Relaxed structures from a DFT study of these cases:
- a 2-atom Ag cluster on α-cristobalite SiO2(101) with 4.9 F per nm²
- a single Ag adatom on α-cristobalite SiO2(101) with 4.9 F per nm²
- a 3-atom Ag cluster on α-cristobalite SiO2(101) with 4.9 F per nm²
- a 4-atom Ag cluster on α-cristobalite SiO2(101) with 4.9 F per nm²
- a 5-atom Ag cluster on α-cristobalite SiO2(101) with 4.9 F per nm²
- a 6-atom Ag cluster on α-cristobalite SiO2(101) with 4.9 F per nm²

They can include metastable forms and reference structures, such as a clean host or a free molecule. Learned potentials proposed many of the starting structures, and made any amorphous part.

A slab (Ag4F8H8O56Si32), relaxed in rev-vdW-DF2 with the first 40 atoms held:
108
Lattice="12.8567 0 0 -2.0524 12.6918 0 0 0 26.7" pbc="T T F"
H 7.08 2.814 2
H 3.353 5.987 2
H -0.375 9.16 2
H 8.755 12.333 2
H 1.73 0.184 2.474
H 10.859 3.357 2.474
H 7.132 6.53 2.474
H 3.405 9.703 2.474
O 5.86 1.102 3.332
O 2.133 4.275 3.332
O 11.262 7.448 3.332
O 7.535 10.621 3.332
Si 6.589 2.542 3.355
Si 2.862 5.715 3.355
Si -0.866 8.888 3.355
Si 8.264 12.061 3.355
Si 2.254 0.294 3.843
O 9.267 0.518 3.774
Si 11.383 3.467 3.843
O 5.539 3.691 3.774
Si 7.656 6.64 3.843
O 1.812 6.864 3.774
Si 3.929 9.813 3.843
O 10.941 10.037 3.774
O 0 2.816 3.898
O 9.129 5.989 3.898
O 5.402 9.162 3.898
O 1.675 12.335 3.898
Si 5.232 0.017 4.345
O 2.383 1.84 4.29
Si 1.505 3.19 4.345
O 11.512 5.013 4.29
Si 10.634 6.363 4.345
O 7.785 8.186 4.29
Si 6.907 9.536 4.345
O 4.058 11.359 4.29
O 7.806 2.578 4.414
O 4.078 5.75 4.414
O 0.351 8.923 4.414
O 9.48 12.096 4.414
Si 9.105 1.715 4.865
O 10.415 2.674 4.893
Si 5.376 4.888 4.865
O 6.687 5.847 4.892
Si 1.65 8.06 4.865
O 2.961 9.021 4.892
Si 10.78 11.234 4.865
O -0.765 12.192 4.891
O 5.261 0.655 5.844
O 1.54 3.835 5.84
O 10.668 7.001 5.843
O 6.936 10.168 5.847
O 8.901 1.112 6.363
O 5.159 4.284 6.356
O 1.436 7.458 6.355
O 10.564 10.634 6.358
Si 4.693 0.372 7.338
O 0.241 2.079 7.286
Si 0.963 3.537 7.328
O 9.34 5.269 7.301
Si 10.087 6.715 7.331
O 5.626 8.44 7.337
Si 6.374 9.883 7.342
O 1.923 11.606 7.334
O -0.108 4.685 7.741
O 9.023 7.873 7.733
O 5.31 11.046 7.744
O 3.626 1.52 7.753
O 10.994 0.598 7.95
Si 9.527 1.279 7.858
O 7.245 3.743 7.922
Si 5.774 4.429 7.859
O 3.522 6.915 7.925
Si 2.05 7.598 7.858
O -0.192 10.098 7.912
Si -1.668 10.774 7.857
Si 12.519 0.99 8.343
O 9.674 2.837 8.281
Si 8.752 4.168 8.337
O 5.948 5.989 8.281
O 2.225 9.157 8.286
Si 1.316 10.494 8.347
O -1.499 12.334 8.283
O 5.912 0.436 8.416
O 2.165 3.589 8.42
O 11.288 6.75 8.424
Si 5.032 7.321 8.35
O 7.58 9.943 8.426
Si 3.467 2.722 8.84
Si -0.261 5.883 8.832
Si 8.882 9.063 8.835
Si 5.153 12.247 8.821
O 8.536 0.491 8.889
O 4.782 3.664 8.884
O 1.053 6.83 8.875
O 10.21 9.985 8.876
F -0.243 1.631 9.788
F 8.782 4.787 9.796
F 5.064 7.902 9.825
F 1.35 11.08 9.819
F 3.248 2.12 10.283
F -0.466 5.28 10.277
F 8.664 8.433 10.267
F 4.958 11.664 10.279
Ag 9.647 0.373 11.297
Ag 9.561 11.292 11.955
Ag 9.498 2.868 12.401
Ag 11.426 1.08 13.051

A slab (Ag5F8H8O56Si32, net moment 1 μB), relaxed in r2SCAN+rVV10 with the first 40 atoms held:
109
Lattice="12.8567 0 0 -2.0524 12.6918 0 0 0 26.7" pbc="T T F"
H 7.08 2.814 2
H 3.353 5.987 2
H -0.375 9.16 2
H 8.755 12.333 2
H 1.73 0.184 2.474
H 10.859 3.357 2.474
H 7.132 6.53 2.474
H 3.405 9.703 2.474
O 5.86 1.102 3.332
O 2.133 4.275 3.332
O 11.262 7.448 3.332
O 7.535 10.621 3.332
Si 6.589 2.542 3.355
Si 2.862 5.715 3.355
Si -0.866 8.888 3.355
Si 8.264 12.061 3.355
Si 2.254 0.294 3.843
O 9.267 0.518 3.774
Si 11.383 3.467 3.843
O 5.539 3.691 3.774
Si 7.656 6.64 3.843
O 1.812 6.864 3.774
Si 3.929 9.813 3.843
O 10.941 10.037 3.774
O 0 2.816 3.898
O 9.129 5.989 3.898
O 5.402 9.162 3.898
O 1.675 12.335 3.898
Si 5.232 0.017 4.345
O 2.383 1.84 4.29
Si 1.505 3.19 4.345
O 11.512 5.013 4.29
Si 10.634 6.363 4.345
O 7.785 8.186 4.29
Si 6.907 9.536 4.345
O 4.058 11.359 4.29
O 7.806 2.578 4.414
O 4.078 5.75 4.414
O 0.351 8.923 4.414
O 9.48 12.096 4.414
Si 9.103 1.718 4.846
Si 5.376 4.891 4.846
Si 1.65 8.065 4.846
Si 10.779 11.238 4.846
O 10.407 2.673 4.867
O 6.68 5.846 4.867
O 2.955 9.018 4.866
O -0.775 12.194 4.866
O 5.278 0.675 5.821
O 1.528 3.81 5.838
O 10.656 6.989 5.836
O 6.934 10.157 5.837
O 8.902 1.121 6.331
O 5.166 4.299 6.331
O 1.452 7.475 6.334
O 10.583 10.642 6.332
O 1.91 11.605 7.186
Si 4.692 0.355 7.289
O 0.198 2.118 7.33
Si 0.965 3.54 7.326
O 9.357 5.273 7.319
Si 10.099 6.708 7.324
O 5.651 8.434 7.329
Si 6.377 9.877 7.325
O 3.634 1.496 7.719
O -0.067 4.71 7.73
O 9.05 7.864 7.738
O 5.323 11.026 7.732
Si 9.491 1.27 7.83
Si 5.769 4.432 7.825
Si 2.056 7.637 7.827
Si -1.666 10.804 7.824
O 10.959 0.605 7.922
O 7.243 3.778 7.887
O 3.523 6.971 7.911
O -0.194 10.152 7.902
O 9.641 2.823 8.247
O 2.204 9.195 8.227
O -1.533 12.36 8.229
Si 12.47 0.991 8.321
Si 8.748 4.159 8.31
O 5.91 5.981 8.262
Si 5.035 7.328 8.325
Si 1.327 10.54 8.252
O 5.881 0.368 8.379
O 2.18 3.559 8.387
O 11.31 6.749 8.388
O 7.589 9.926 8.39
O 8.489 0.5 8.827
Si 3.482 2.698 8.788
O 4.788 3.638 8.823
Si -0.235 5.912 8.797
O 1.069 6.853 8.828
Si 8.895 9.077 8.791
O 10.196 10.022 8.82
Si 5.146 12.232 8.793
F 1.452 11.247 9.651
F 12.522 1.546 9.795
F 8.779 4.731 9.774
F 5.09 7.902 9.791
F 3.275 2.106 10.224
F -0.421 5.307 10.233
F 8.704 8.506 10.241
F 4.95 11.641 10.232
Ag -1.467 9.549 11.505
Ag 0.706 7.939 11.586
Ag 3.097 9.037 11.996
Ag -1.154 12.155 11.984
Ag 0.92 10.529 12.338

A slab (Ag5F8H8O56Si32, net moment 1 μB), relaxed in r2SCAN+rVV10 with the first 40 atoms held:
109
Lattice="12.8567 0 0 -2.0524 12.6918 0 0 0 26.7" pbc="T T F"
H 7.08 2.814 2
H 3.353 5.987 2
H -0.375 9.16 2
H 8.755 12.333 2
H 1.73 0.184 2.474
H 10.859 3.357 2.474
H 7.132 6.53 2.474
H 3.405 9.703 2.474
O 5.86 1.102 3.332
O 2.133 4.275 3.332
O 11.262 7.448 3.332
O 7.535 10.621 3.332
Si 6.589 2.542 3.355
Si 2.862 5.715 3.355
Si -0.866 8.888 3.355
Si 8.264 12.061 3.355
Si 2.254 0.294 3.843
O 9.267 0.518 3.774
Si 11.383 3.467 3.843
O 5.539 3.691 3.774
Si 7.656 6.64 3.843
O 1.812 6.864 3.774
Si 3.929 9.813 3.843
O 10.941 10.037 3.774
O 0 2.816 3.898
O 9.129 5.989 3.898
O 5.402 9.162 3.898
O 1.675 12.335 3.898
Si 5.232 0.017 4.345
O 2.383 1.84 4.29
Si 1.505 3.19 4.345
O 11.512 5.013 4.29
Si 10.634 6.363 4.345
O 7.785 8.186 4.29
Si 6.907 9.536 4.345
O 4.058 11.359 4.29
O 7.806 2.578 4.414
O 4.078 5.75 4.414
O 0.351 8.923 4.414
O 9.48 12.096 4.414
Si 9.103 1.718 4.846
Si 5.375 4.89 4.844
Si 1.65 8.065 4.85
Si 10.778 11.238 4.846
O 10.407 2.674 4.867
O 6.679 5.847 4.867
O 2.954 9.02 4.866
O -0.775 12.193 4.866
O 5.271 0.659 5.828
O 1.529 3.816 5.835
O 10.663 6.99 5.835
O 6.937 10.17 5.832
O 8.899 1.124 6.331
O 5.168 4.287 6.325
O 1.466 7.479 6.342
O 10.569 10.646 6.33
O 1.897 11.621 7.25
Si 4.692 0.365 7.306
O 0.216 2.117 7.327
Si 0.969 3.548 7.326
O 9.355 5.275 7.311
Si 10.101 6.708 7.321
O 5.63 8.448 7.292
Si 6.367 9.887 7.313
O 3.648 1.522 7.722
O -0.068 4.714 7.73
O 9.053 7.868 7.728
O 5.317 11.039 7.725
Si 9.501 1.274 7.825
Si 5.778 4.435 7.814
Si 2.053 7.643 7.843
Si -1.681 10.805 7.822
O 10.969 0.609 7.902
O 7.248 3.774 7.885
O 3.526 6.986 7.946
O -0.214 10.139 7.887
O 9.65 2.828 8.243
O 5.931 5.993 8.215
O 2.189 9.202 8.243
O -1.533 12.357 8.238
Si 12.477 0.996 8.318
Si 8.753 4.16 8.306
Si 5.053 7.334 8.3
Si 1.294 10.537 8.284
O 5.892 0.388 8.386
O 2.186 3.578 8.386
O 11.305 6.747 8.395
O 7.568 9.917 8.39
O 8.505 0.501 8.826
Si 3.489 2.723 8.791
O 4.793 3.667 8.828
Si -0.236 5.91 8.807
O 1.065 6.854 8.836
Si 8.884 9.08 8.78
O 10.173 10.036 8.822
Si 5.154 12.244 8.79
F 1.348 11.204 9.706
F 12.514 1.556 9.786
F 8.787 4.74 9.768
F 5.191 7.904 9.768
F 3.287 2.13 10.226
F -0.445 5.29 10.231
F 8.686 8.485 10.226
F 4.962 11.647 10.228
Ag 11.246 8.317 11.342
Ag 1.001 8.498 11.669
Ag 3.615 8.876 11.761
Ag -0.624 10.547 12.414
Ag 2.047 10.755 12.778

A slab (Ag5F8H8O56Si32, net moment 1 μB), relaxed in r2SCAN+rVV10 with the first 40 atoms held:
109
Lattice="12.8567 0 0 -2.0524 12.6918 0 0 0 26.7" pbc="T T F"
H 7.08 2.814 2
H 3.353 5.987 2
H -0.375 9.16 2
H 8.755 12.333 2
H 1.73 0.184 2.474
H 10.859 3.357 2.474
H 7.132 6.53 2.474
H 3.405 9.703 2.474
O 5.86 1.102 3.332
O 2.133 4.275 3.332
O 11.262 7.448 3.332
O 7.535 10.621 3.332
Si 6.589 2.542 3.355
Si 2.862 5.715 3.355
Si -0.866 8.888 3.355
Si 8.264 12.061 3.355
Si 2.254 0.294 3.843
O 9.267 0.518 3.774
Si 11.383 3.467 3.843
O 5.539 3.691 3.774
Si 7.656 6.64 3.843
O 1.812 6.864 3.774
Si 3.929 9.813 3.843
O 10.941 10.037 3.774
O 0 2.816 3.898
O 9.129 5.989 3.898
O 5.402 9.162 3.898
O 1.675 12.335 3.898
Si 5.232 0.017 4.345
O 2.383 1.84 4.29
Si 1.505 3.19 4.345
O 11.512 5.013 4.29
Si 10.634 6.363 4.345
O 7.785 8.186 4.29
Si 6.907 9.536 4.345
O 4.058 11.359 4.29
O 7.806 2.578 4.414
O 4.078 5.75 4.414
O 0.351 8.923 4.414
O 9.48 12.096 4.414
Si 5.376 4.892 4.846
Si 1.648 8.064 4.846
Si 10.777 11.237 4.844
Si 9.105 1.718 4.851
O 10.409 2.674 4.866
O 6.68 5.846 4.867
O 2.953 9.02 4.867
O -0.775 12.192 4.867
O 5.259 0.644 5.836
O 1.538 3.835 5.826
O 10.667 6.999 5.831
O 6.936 10.163 5.834
O 8.922 1.129 6.341
O 5.167 4.299 6.332
O 1.442 7.471 6.332
O 10.57 10.635 6.326
Si 4.698 0.368 7.323
O 0.218 2.113 7.269
Si 0.957 3.551 7.301
O 9.334 5.296 7.285
Si 10.089 6.725 7.313
O 5.61 8.475 7.327
Si 6.367 9.905 7.322
O 1.891 11.63 7.318
O 3.653 1.534 7.728
O -0.093 4.704 7.712
O 9.055 7.894 7.719
O 5.334 11.079 7.71
Si 9.507 1.3 7.844
Si 5.77 4.467 7.825
Si 2.042 7.624 7.827
Si -1.679 10.794 7.815
O 7.233 3.799 7.906
O 3.511 6.961 7.906
O -0.213 10.125 7.897
O 10.981 0.646 7.956
O 9.645 2.863 8.23
O 5.918 6.022 8.233
O 2.189 9.178 8.244
O -1.519 12.354 8.206
Si 12.51 1.003 8.291
Si 8.743 4.192 8.304
Si 5.018 7.352 8.318
Si 1.294 10.511 8.312
O 5.898 0.405 8.399
O 2.156 3.581 8.382
O 11.292 6.747 8.391
O 7.578 9.938 8.389
O 8.514 0.519 8.839
Si 3.473 2.747 8.773
O 4.763 3.704 8.831
Si -0.253 5.902 8.785
O 1.048 6.847 8.83
Si 8.887 9.091 8.792
O 10.186 10.041 8.834
Si 5.165 12.261 8.805
F -0.185 1.594 9.746
F 8.803 4.823 9.745
F 5.059 7.911 9.786
F 1.331 11.086 9.776
F 3.269 2.163 10.225
F -0.45 5.285 10.216
F 8.686 8.491 10.225
F 4.968 11.607 10.214
Ag 5.745 2.049 11.321
Ag 8.355 2.354 11.491
Ag 10.979 2.62 11.665
Ag 7.077 0.637 13.147
Ag 9.756 0.959 13.343

A slab (Ag5F8H8O56Si32, net moment 1 μB), relaxed in r2SCAN+rVV10 with the first 40 atoms held:
109
Lattice="12.8567 0 0 -2.0524 12.6918 0 0 0 26.7" pbc="T T F"
H 7.08 2.814 2
H 3.353 5.987 2
H -0.375 9.16 2
H 8.755 12.333 2
H 1.73 0.184 2.474
H 10.859 3.357 2.474
H 7.132 6.53 2.474
H 3.405 9.703 2.474
O 5.86 1.102 3.332
O 2.133 4.275 3.332
O 11.262 7.448 3.332
O 7.535 10.621 3.332
Si 6.589 2.542 3.355
Si 2.862 5.715 3.355
Si -0.866 8.888 3.355
Si 8.264 12.061 3.355
Si 2.254 0.294 3.843
O 9.267 0.518 3.774
Si 11.383 3.467 3.843
O 5.539 3.691 3.774
Si 7.656 6.64 3.843
O 1.812 6.864 3.774
Si 3.929 9.813 3.843
O 10.941 10.037 3.774
O 0 2.816 3.898
O 9.129 5.989 3.898
O 5.402 9.162 3.898
O 1.675 12.335 3.898
Si 5.232 0.017 4.345
O 2.383 1.84 4.29
Si 1.505 3.19 4.345
O 11.512 5.013 4.29
Si 10.634 6.363 4.345
O 7.785 8.186 4.29
Si 6.907 9.536 4.345
O 4.058 11.359 4.29
O 7.806 2.578 4.414
O 4.078 5.75 4.414
O 0.351 8.923 4.414
O 9.48 12.096 4.414
Si 9.103 1.719 4.846
Si 5.376 4.891 4.845
Si 1.648 8.064 4.845
O 10.408 2.673 4.867
O 6.68 5.846 4.866
O 2.953 9.019 4.867
Si 10.78 11.238 4.85
O -0.774 12.194 4.865
O 5.268 0.65 5.833
O 1.528 3.828 5.832
O 10.677 6.988 5.831
O 6.925 10.165 5.834
O 8.894 1.127 6.332
O 5.169 4.297 6.33
O 1.439 7.469 6.329
O 10.596 10.656 6.344
Si 4.696 0.368 7.314
O 0.22 2.104 7.279
Si 0.961 3.542 7.315
O 9.339 5.286 7.302
Si 10.09 6.717 7.308
O 5.608 8.457 7.311
Si 6.359 9.888 7.318
O 1.9 11.624 7.282
O 3.649 1.525 7.722
O -0.083 4.697 7.742
O 9.043 7.887 7.671
O 5.32 11.052 7.73
Si 9.494 1.288 7.825
Si 5.767 4.452 7.825
Si 2.041 7.622 7.823
O 10.963 0.627 7.902
O 7.236 3.789 7.905
O 3.507 6.954 7.901
Si -1.684 10.805 7.852
O -0.206 10.164 7.954
O 9.642 2.842 8.236
O 5.913 6.007 8.238
O 2.194 9.177 8.23
Si 12.472 1.012 8.3
Si 8.746 4.175 8.306
Si 5.016 7.339 8.31
Si 1.32 10.522 8.306
O -1.556 12.362 8.271
O 5.894 0.397 8.396
O 2.168 3.566 8.386
O 11.29 6.747 8.387
O 7.567 9.92 8.384
O 8.502 0.52 8.835
Si 3.48 2.725 8.791
O 4.775 3.679 8.83
Si -0.254 5.911 8.798
O 1.048 6.855 8.831
Si 8.872 9.061 8.768
O 10.174 9.999 8.821
Si 5.159 12.254 8.797
F 12.528 1.667 9.736
F 8.796 4.751 9.768
F 5.059 7.912 9.773
F 1.464 11.129 9.756
F 3.28 2.128 10.225
F -0.453 5.33 10.243
F 8.639 8.372 10.162
F 4.976 11.665 10.24
Ag 8.036 11.639 11.593
Ag -0.823 8.179 11.798
Ag -0.278 10.792 11.887
Ag 10.532 12.563 11.859
Ag 10.034 9.925 12.028

A slab (Ag5F8H8O56Si32, net moment 1 μB), relaxed in r2SCAN+rVV10 with the first 40 atoms held:
109
Lattice="12.8567 0 0 -2.0524 12.6918 0 0 0 26.7" pbc="T T F"
H 7.08 2.814 2
H 3.353 5.987 2
H -0.375 9.16 2
H 8.755 12.333 2
H 1.73 0.184 2.474
H 10.859 3.357 2.474
H 7.132 6.53 2.474
H 3.405 9.703 2.474
O 5.86 1.102 3.332
O 2.133 4.275 3.332
O 11.262 7.448 3.332
O 7.535 10.621 3.332
Si 6.589 2.542 3.355
Si 2.862 5.715 3.355
Si -0.866 8.888 3.355
Si 8.264 12.061 3.355
Si 2.254 0.294 3.843
O 9.267 0.518 3.774
Si 11.383 3.467 3.843
O 5.539 3.691 3.774
Si 7.656 6.64 3.843
O 1.812 6.864 3.774
Si 3.929 9.813 3.843
O 10.941 10.037 3.774
O 0 2.816 3.898
O 9.129 5.989 3.898
O 5.402 9.162 3.898
O 1.675 12.335 3.898
Si 5.232 0.017 4.345
O 2.383 1.84 4.29
Si 1.505 3.19 4.345
O 11.512 5.013 4.29
Si 10.634 6.363 4.345
O 7.785 8.186 4.29
Si 6.907 9.536 4.345
O 4.058 11.359 4.29
O 7.806 2.578 4.414
O 4.078 5.75 4.414
O 0.351 8.923 4.414
O 9.48 12.096 4.414
Si 9.104 1.719 4.845
Si 5.376 4.892 4.845
Si 1.651 8.065 4.85
Si 10.778 11.238 4.845
O 10.408 2.673 4.866
O 6.68 5.846 4.866
O 2.954 9.021 4.864
O -0.774 12.191 4.866
O 5.253 0.655 5.832
O 1.551 3.813 5.831
O 10.652 6.991 5.834
O 6.942 10.165 5.835
O 8.896 1.126 6.329
O 5.165 4.298 6.328
O 1.465 7.482 6.341
O 10.567 10.649 6.331
Si 4.682 0.37 7.314
O 0.2 2.112 7.292
Si 0.954 3.542 7.303
O 9.32 5.285 7.3
Si 10.078 6.712 7.315
O 5.613 8.452 7.283
Si 6.364 9.885 7.314
O 1.887 11.624 7.276
O 3.639 1.526 7.741
O -0.091 4.715 7.659
O 9.043 7.879 7.727
O 5.322 11.047 7.718
Si 9.487 1.283 7.826
Si 5.759 4.452 7.824
Si -1.695 10.81 7.826
O 10.955 0.621 7.914
O 7.224 3.783 7.913
Si 2.033 7.632 7.852
O -0.228 10.149 7.908
O 3.511 6.99 7.961
O 9.631 2.838 8.238
O 5.912 6.007 8.231
O -1.549 12.363 8.239
Si 12.467 1.007 8.305
Si 8.735 4.171 8.308
Si 5.036 7.351 8.309
O 2.161 9.19 8.265
Si 1.283 10.533 8.298
O 5.886 0.39 8.388
O 2.146 3.568 8.391
O 11.281 6.734 8.387
O 7.558 9.906 8.401
O 8.492 0.512 8.829
Si 3.464 2.737 8.797
O 4.759 3.689 8.828
Si -0.264 5.881 8.765
O 1.03 6.827 8.817
Si 8.88 9.077 8.796
O 10.166 10.041 8.831
Si 5.149 12.245 8.789
F 1.343 11.187 9.735
F 12.527 1.591 9.762
F 8.789 4.754 9.767
F 5.183 7.955 9.761
F 3.269 2.157 10.243
F -0.492 5.179 10.152
F 8.706 8.486 10.24
F 4.953 11.645 10.223
Ag -1.227 8.356 11.655
Ag 3.324 7.532 11.79
Ag 1.271 9.297 11.776
Ag 2.781 4.919 11.877
Ag 0.795 6.68 12.15

A slab (Ag5F8H8O56Si32, net moment 1 μB), relaxed in r2SCAN+rVV10 with the first 40 atoms held:
109
Lattice="12.8567 0 0 -2.0524 12.6918 0 0 0 26.7" pbc="T T F"
H 7.08 2.814 2
H 3.353 5.987 2
H -0.375 9.16 2
H 8.755 12.333 2
H 1.73 0.184 2.474
H 10.859 3.357 2.474
H 7.132 6.53 2.474
H 3.405 9.703 2.474
O 5.86 1.102 3.332
O 2.133 4.275 3.332
O 11.262 7.448 3.332
O 7.535 10.621 3.332
Si 6.589 2.542 3.355
Si 2.862 5.715 3.355
Si -0.866 8.888 3.355
Si 8.264 12.061 3.355
Si 2.254 0.294 3.843
O 9.267 0.518 3.774
Si 11.383 3.467 3.843
O 5.539 3.691 3.774
Si 7.656 6.64 3.843
O 1.812 6.864 3.774
Si 3.929 9.813 3.843
O 10.941 10.037 3.774
O 0 2.816 3.898
O 9.129 5.989 3.898
O 5.402 9.162 3.898
O 1.675 12.335 3.898
Si 5.232 0.017 4.345
O 2.383 1.84 4.29
Si 1.505 3.19 4.345
O 11.512 5.013 4.29
Si 10.634 6.363 4.345
O 7.785 8.186 4.29
Si 6.907 9.536 4.345
O 4.058 11.359 4.29
O 7.806 2.578 4.414
O 4.078 5.75 4.414
O 0.351 8.923 4.414
O 9.48 12.096 4.414
Si 5.376 4.892 4.845
Si 1.649 8.065 4.845
Si 10.778 11.237 4.843
Si 9.105 1.718 4.85
O 10.408 2.675 4.864
O 6.68 5.846 4.866
O 2.953 9.019 4.866
O -0.775 12.192 4.866
O 5.255 0.641 5.837
O 1.539 3.832 5.827
O 10.666 6.999 5.831
O 6.936 10.161 5.834
O 8.927 1.128 6.341
O 5.164 4.303 6.331
O 1.441 7.472 6.33
O 10.569 10.635 6.324
Si 4.693 0.365 7.323
O 0.216 2.108 7.263
Si 0.954 3.546 7.3
O 9.328 5.295 7.277
Si 10.085 6.722 7.311
O 5.606 8.476 7.323
Si 6.364 9.905 7.321
O 1.886 11.628 7.315
O 3.648 1.53 7.727
O -0.093 4.7 7.71
O 9.054 7.892 7.718
O 5.332 11.079 7.707
Si 9.503 1.3 7.847
Si 5.765 4.468 7.824
Si 2.035 7.623 7.827
Si -1.685 10.793 7.816
O 7.23 3.804 7.901
O 3.505 6.965 7.907
O -0.218 10.127 7.897
O 10.978 0.65 7.963
O 9.638 2.865 8.229
O 5.91 6.022 8.234
O 2.179 9.176 8.247
O -1.527 12.353 8.205
Si 12.508 1.004 8.291
Si 8.739 4.195 8.3
Si 5.014 7.354 8.315
Si 1.289 10.512 8.312
O 5.893 0.398 8.398
O 2.151 3.57 8.382
O 11.287 6.738 8.39
O 7.573 9.932 8.389
O 8.508 0.517 8.836
Si 3.471 2.741 8.775
O 4.756 3.705 8.826
Si -0.257 5.896 8.784
O 1.04 6.844 8.826
Si 8.882 9.087 8.793
O 10.179 10.04 8.831
Si 5.161 12.257 8.804
F -0.176 1.596 9.745
F 8.8 4.834 9.738
F 5.054 7.916 9.781
F 1.325 11.088 9.774
F 3.268 2.16 10.227
F -0.449 5.282 10.217
F 8.685 8.486 10.225
F 4.969 11.601 10.213
Ag 5.751 2.083 11.343
Ag 8.36 2.392 11.524
Ag 10.987 2.647 11.683
Ag 7.091 0.621 13.126
Ag 9.77 0.949 13.329

A slab (Ag5F8H8O56Si32, net moment 1 μB), relaxed in r2SCAN+rVV10 with the first 40 atoms held:
109
Lattice="12.8567 0 0 -2.0524 12.6918 0 0 0 26.7" pbc="T T F"
H 7.08 2.814 2
H 3.353 5.987 2
H -0.375 9.16 2
H 8.755 12.333 2
H 1.73 0.184 2.474
H 10.859 3.357 2.474
H 7.132 6.53 2.474
H 3.405 9.703 2.474
O 5.86 1.102 3.332
O 2.133 4.275 3.332
O 11.262 7.448 3.332
O 7.535 10.621 3.332
Si 6.589 2.542 3.355
Si 2.862 5.715 3.355
Si -0.866 8.888 3.355
Si 8.264 12.061 3.355
Si 2.254 0.294 3.843
O 9.267 0.518 3.774
Si 11.383 3.467 3.843
O 5.539 3.691 3.774
Si 7.656 6.64 3.843
O 1.812 6.864 3.774
Si 3.929 9.813 3.843
O 10.941 10.037 3.774
O 0 2.816 3.898
O 9.129 5.989 3.898
O 5.402 9.162 3.898
O 1.675 12.335 3.898
Si 5.232 0.017 4.345
O 2.383 1.84 4.29
Si 1.505 3.19 4.345
O 11.512 5.013 4.29
Si 10.634 6.363 4.345
O 7.785 8.186 4.29
Si 6.907 9.536 4.345
O 4.058 11.359 4.29
O 7.806 2.578 4.414
O 4.078 5.75 4.414
O 0.351 8.923 4.414
O 9.48 12.096 4.414
Si 9.104 1.719 4.846
Si 5.376 4.892 4.845
Si 1.649 8.065 4.845
Si 10.78 11.239 4.845
O 10.408 2.674 4.866
O 6.68 5.846 4.866
O 2.954 9.018 4.865
O -0.775 12.195 4.865
O 5.266 0.661 5.828
O 1.526 3.813 5.838
O 10.661 6.989 5.835
O 6.933 10.161 5.836
O 8.903 1.123 6.331
O 5.171 4.296 6.328
O 1.443 7.47 6.329
O 10.593 10.64 6.33
O 1.908 11.605 7.241
Si 4.694 0.353 7.305
O 0.211 2.106 7.319
Si 0.966 3.535 7.325
O 9.368 5.26 7.307
Si 10.101 6.7 7.319
O 5.631 8.434 7.301
Si 6.366 9.873 7.319
O 3.641 1.5 7.733
O -0.074 4.694 7.744
O 9.041 7.845 7.732
O 5.32 11.026 7.734
Si 9.496 1.266 7.83
Si 5.775 4.439 7.821
Si 2.055 7.621 7.819
Si -1.664 10.797 7.825
O 10.966 0.606 7.915
O 7.247 3.782 7.891
O 3.52 6.95 7.889
O -0.194 10.145 7.921
O 5.917 5.99 8.248
O 2.207 9.174 8.23
O -1.534 12.352 8.237
Si 12.476 0.989 8.318
O 9.642 2.818 8.254
Si 8.755 4.157 8.308
Si 5.028 7.328 8.305
Si 1.328 10.519 8.286
O 5.894 0.38 8.383
O 2.18 3.559 8.388
O 11.31 6.745 8.388
O 7.573 9.902 8.39
O 8.5 0.491 8.827
Si 3.488 2.71 8.791
O 4.79 3.653 8.821
Si -0.236 5.908 8.798
O 1.073 6.84 8.826
Si 8.884 9.06 8.782
O 10.185 10.007 8.804
Si 5.151 12.232 8.796
F 1.456 11.165 9.713
F 12.53 1.565 9.783
F 8.794 4.742 9.766
F 5.069 7.91 9.764
F 3.29 2.134 10.236
F -0.427 5.326 10.245
F 8.712 8.487 10.233
F 4.951 11.649 10.235
Ag 11.255 9.698 11.399
Ag 0.307 7.877 11.752
Ag -1.108 12.304 11.956
Ag 0.756 10.386 12.502
Ag 3.326 0.244 12.969
